Relaxed structures: Ta(110) on Al-ended LiAlO2(101) (γ-LiAlO2 structure)

The metal film is strained to fit the substrate, and the learned potential PET-MAD placed it. DFT then relaxed the substrate's upper half and the film's two nearest planes, with the rest of the film rigid.

The substrate's slab alone (24 Al, 24 Li and 48 O atoms), relaxed in r2SCAN+rVV10:
96
Lattice="0 -5.1427 0 16.1614 0 0 0 0 31.6887" pbc="T T F"
Li 1.503 -2.562 5.5
Li 9.584 -2.562 5.5
O 0.414 -3.87 6.081
O 8.495 -3.87 6.081
Li 0.271 -0.589 6.254
Li 8.352 -0.589 6.254
O 2.056 -1.148 6.477
O 10.137 -1.148 6.477
Li 2.047 -4.483 6.793
Li 10.128 -4.483 6.793
Li 5.678 -0.898 7.146
Li 13.758 -0.898 7.146
O 5.776 -4.098 7.212
O 13.856 -4.098 7.212
Al 7.399 -3.447 7.369
Al 15.48 -3.447 7.369
O 7.33 -1.665 7.586
O 15.41 -1.665 7.586
O 3.009 -3.438 7.983
O 11.09 -3.438 7.983
Al 2.741 -1.69 7.976
Al 10.822 -1.69 7.976
Al 4.511 -4.228 8.41
Al 12.592 -4.228 8.41
O 4.24 -0.852 8.418
O 12.321 -0.852 8.418
O 8.052 -4.273 8.824
O 16.133 -4.273 8.824
Al 8.032 -0.891 9.026
Al 16.112 -0.891 9.026
O 1.565 -1.52 9.306
O 9.645 -1.52 9.306
Li 1.597 -3.51 9.478
Li 9.677 -3.51 9.478
O 5.033 -3.651 9.987
O 13.114 -3.651 9.987
Li 5.18 -1.602 9.969
Li 13.261 -1.602 9.969
Li 6.842 -4.16 10.406
Li 14.923 -4.16 10.406
O 6.989 -1.081 10.438
O 15.07 -1.081 10.438
Li 2.348 -0.959 10.96
Li 10.429 -0.959 10.96
O 2.381 -4.075 11.124
O 10.461 -4.075 11.124
Al 4.003 -3.472 11.402
Al 12.084 -3.472 11.402
O 3.991 -1.72 11.627
O 12.072 -1.72 11.627
O 7.775 -3.423 11.932
O 15.855 -3.423 11.933
Al 7.569 -1.668 11.979
Al 15.649 -1.668 11.979
Al 1.169 -4.248 12.403
Al 9.25 -4.248 12.403
O 0.973 -0.861 12.438
O 9.053 -0.861 12.439
O 4.701 -4.293 12.793
O 12.782 -4.293 12.793
Al 4.706 -0.909 13.011
Al 12.786 -0.908 13.012
O 6.343 -1.497 13.232
O 14.424 -1.496 13.232
Li 6.367 -3.508 13.309
Li 14.449 -3.509 13.31
Li 1.957 -1.657 13.903
Li 10.037 -1.657 13.904
O 1.731 -3.663 13.964
O 9.812 -3.662 13.963
Li 3.5 -4.171 14.427
Li 11.58 -4.17 14.428
O 3.714 -1.076 14.465
O 11.794 -1.074 14.465
Li 7.185 -1.101 14.919
Li 15.266 -1.12 14.921
O 7.16 -3.979 14.96
O 15.24 -3.968 14.966
Al 0.704 -3.451 15.4
Al 8.783 -3.453 15.398
O 0.773 -1.702 15.573
O 8.847 -1.704 15.572
O 4.5 -3.418 15.887
O 12.579 -3.417 15.888
Al 5.866 -4.379 15.995
Al 13.944 -4.38 15.996
Al 4.283 -1.695 16.062
Al 12.36 -1.694 16.063
O 5.839 -0.897 16.3
O 13.912 -0.892 16.305
Al 1.641 -0.752 16.729
Al 9.714 -0.752 16.728
O 1.092 -4.309 16.83
O 9.169 -4.313 16.826
O 3.116 -1.31 17.255
O 11.19 -1.314 17.254

The substrate's slab alone (24 Al, 24 Li and 48 O atoms), relaxed in r2SCAN+rVV10:
96
Lattice="0 -5.1427 0 16.1614 0 0 0 0 31.6887" pbc="T T F"
Li 1.503 -2.562 5.5
Li 9.584 -2.562 5.5
O 0.414 -3.87 6.081
O 8.495 -3.87 6.081
Li 0.271 -0.589 6.254
Li 8.352 -0.589 6.254
O 2.056 -1.148 6.477
O 10.137 -1.148 6.477
Li 2.047 -4.483 6.793
Li 10.128 -4.483 6.793
Li 5.678 -0.898 7.146
Li 13.758 -0.898 7.146
O 5.776 -4.098 7.212
O 13.856 -4.098 7.212
Al 7.399 -3.447 7.369
Al 15.48 -3.447 7.369
O 7.33 -1.665 7.586
O 15.41 -1.665 7.586
O 3.009 -3.438 7.983
O 11.09 -3.438 7.983
Al 2.741 -1.69 7.976
Al 10.822 -1.69 7.976
Al 4.511 -4.228 8.41
Al 12.592 -4.228 8.41
O 4.24 -0.852 8.418
O 12.321 -0.852 8.418
O 8.052 -4.273 8.824
O 16.133 -4.273 8.824
Al 8.032 -0.891 9.026
Al 16.112 -0.891 9.026
O 1.565 -1.52 9.306
O 9.645 -1.52 9.306
Li 1.597 -3.51 9.478
Li 9.677 -3.51 9.478
O 5.033 -3.651 9.987
O 13.114 -3.651 9.987
Li 5.18 -1.602 9.969
Li 13.261 -1.602 9.969
Li 6.842 -4.16 10.406
Li 14.923 -4.16 10.406
O 6.989 -1.081 10.438
O 15.07 -1.081 10.438
Li 2.348 -0.959 10.96
Li 10.429 -0.959 10.96
O 2.381 -4.075 11.124
O 10.461 -4.075 11.124
Al 4.003 -3.472 11.403
Al 12.084 -3.472 11.403
O 3.99 -1.72 11.621
O 12.071 -1.72 11.621
O 7.775 -3.423 11.936
O 15.855 -3.423 11.936
Al 7.569 -1.664 11.98
Al 15.649 -1.664 11.98
Al 1.17 -4.252 12.404
Al 9.25 -4.252 12.404
O 0.979 -0.864 12.426
O 9.059 -0.864 12.426
O 4.697 -4.294 12.797
O 12.777 -4.294 12.797
Al 4.698 -0.911 13.009
Al 12.779 -0.911 13.009
O 6.336 -1.492 13.225
O 14.417 -1.492 13.225
Li 6.371 -3.526 13.283
Li 14.452 -3.526 13.283
Li 1.936 -1.641 13.913
Li 10.017 -1.641 13.913
O 1.721 -3.681 13.975
O 9.802 -3.681 13.975
Li 3.493 -4.178 14.426
Li 11.574 -4.178 14.426
O 3.705 -1.086 14.46
O 11.785 -1.086 14.46
O 7.117 -3.696 15.026
O 15.198 -3.696 15.026
Li 7.044 -1.596 15.017
Li 15.124 -1.596 15.017
Al 0.731 -3.441 15.426
Al 8.812 -3.441 15.426
O 0.801 -1.691 15.581
O 8.882 -1.691 15.581
O 4.474 -3.432 15.897
O 12.554 -3.432 15.897
Al 5.866 -4.376 15.96
Al 13.947 -4.376 15.96
Al 4.266 -1.702 16.061
Al 12.347 -1.702 16.061
O 5.831 -0.893 16.265
O 13.911 -0.893 16.265
Al 1.644 -0.741 16.746
Al 9.724 -0.741 16.746
O 1.067 -4.312 16.853
O 9.148 -4.312 16.853
O 3.125 -1.293 17.269
O 11.206 -1.293 17.269

The strained film alone (44 Ta atoms), relaxed in r2SCAN+rVV10:
44
Lattice="0 -5.1427 0 16.1614 0 0 0 0 31.6887" pbc="T T F"
Ta 2.248 -5.127 19.263
Ta 5.186 -4.66 19.263
Ta 8.124 -4.192 19.263
Ta 11.063 -3.725 19.263
Ta 14.001 -3.257 19.263
Ta 0.778 -2.79 19.263
Ta 3.717 -2.322 19.263
Ta 6.655 -1.855 19.263
Ta 9.594 -1.387 19.263
Ta 12.532 -0.92 19.263
Ta 15.471 -0.452 19.263
Ta 10.328 -5.129 21.543
Ta 13.267 -4.662 21.543
Ta 0.044 -4.194 21.543
Ta 2.982 -3.727 21.543
Ta 5.921 -3.259 21.543
Ta 8.859 -2.792 21.543
Ta 11.797 -2.324 21.543
Ta 14.736 -1.857 21.543
Ta 1.513 -1.389 21.543
Ta 4.451 -0.922 21.543
Ta 7.39 -0.454 21.543
Ta 2.248 -5.131 23.904
Ta 5.186 -4.663 23.904
Ta 8.125 -4.196 23.904
Ta 11.063 -3.728 23.904
Ta 14.002 -3.261 23.904
Ta 0.779 -2.793 23.904
Ta 3.717 -2.326 23.904
Ta 6.656 -1.858 23.904
Ta 9.594 -1.391 23.904
Ta 12.533 -0.923 23.904
Ta 15.471 -0.456 23.904
Ta 10.329 -5.131 26.234
Ta 13.267 -4.663 26.234
Ta 0.044 -4.196 26.234
Ta 2.983 -3.728 26.234
Ta 5.921 -3.261 26.234
Ta 8.86 -2.793 26.234
Ta 11.798 -2.326 26.234
Ta 14.736 -1.858 26.234
Ta 1.514 -1.391 26.234
Ta 4.452 -0.923 26.234
Ta 7.39 -0.456 26.234
